Computed properties of PdTl2Cl6 (Fm-3m)

PdTl2Cl6 was modelled from PdTl2F6 (Fm-3m; itself a constructed crystal) by replacing F by Cl.

r2SCAN: meta-GGA DFT (our DFT code), gave the structure
HSE06: hybrid DFT (our DFT code), relaxed for itself
PBEsol: plane-wave DFT (our DFT code), relaxed for itself

Computing times, on virtual CPUs of a shared AMD EPYC server
Method | k-points | One run
r2SCAN (our DFT code) | 4×4×4 | 20 s on 1 CPU
PBEsol (our DFT code) | 4×4×4 | 16 s on 1 CPU
r2SCAN+SOC (our DFT code) | 4×4×4 | 44 s on 1 CPU
HSE06 (our DFT code) | 3×3×3 | 41 s on 1 CPU
PBEsol+DMFT (w2dynamics) | 6×6×6 | not given
One run is the wall time to compute the 9-atom cell from scratch, at fixed geometry with those k-points, plus any analysis of its bands, orbitals and charges, which differs between methods. Semilocal runs correct the energies, forces and stresses of HSE06 (our DFT code) for a coarse k-mesh, and a single run's time leaves them out. DMFT's k-points and times are for primitive cells, which can have fewer atoms, and one run covers its bands and all the iterations of its loop.

Spin-orbit coupling is left out of the properties listed below, though the crystal holds Tl. The HSE06 k-mesh is coarse, which can put its gap about 0.05 eV off.

The crystal is cubic (Fm-3m). Its primitive cell in JSON:
{"lattice_angstrom": [[3.4708, 4.9084, -3.4708], [3.4708, 4.9084, 3.4708], [6.9415, 0.0, 0.0]], "species": ["Cl", "Cl", "Cl", "Cl", "Cl", "Cl", "Pd", "Tl", "Tl"], "fractional": [[0.7629, 0.2371, 0.2371], [0.2371, 0.7629, 0.7629], [0.2371, 0.7629, 0.2371], [0.7629, 0.2371, 0.7629], [0.2371, 0.2371, 0.7629], [0.7629, 0.7629, 0.2371], [0.0, 0.0, 0.0], [0.25, 0.25, 0.25], [0.75, 0.75, 0.75]]}

Property | r2SCAN | HSE06 | PBEsol
Band gap (eV) | 1.21 | 2.28 | 0.91
Formation energy (eV/atom) | −0.930 | −0.803 | −0.779
Volume per atom (Å³) | 26.28 | 27.69 | 25.04
Bulk modulus (GPa) | n/a | 14 | 20

In r2SCAN the gap is nearly direct; the valence edge is mainly Cl p and Tl s; the conduction edge is mainly Cl p and Pd d. Local-orbital BLYP in the program SIESTA disagrees on the volume per atom, giving 30.17 Å³. Dynamical mean-field theory (PBEsol+DMFT in w2dynamics; U = 5.2 eV and J = 0.7 eV on Pd d; a static U of 4 eV on Cl p) describes the paramagnet at 600 K. Such results depend on U and J, and a gap is typically 0.6 eV off. The paramagnet is an insulator, whose states are 5% Pd d just below the gap and 36% just above. It has a gap of about 1.1 eV and no large unscreened d moment.

At 0 K, r2SCAN finds no imaginary vibration at the zone centre, though the machine-learned potential SevenNet-l3i5 finds a vibration that is very soft or unstable.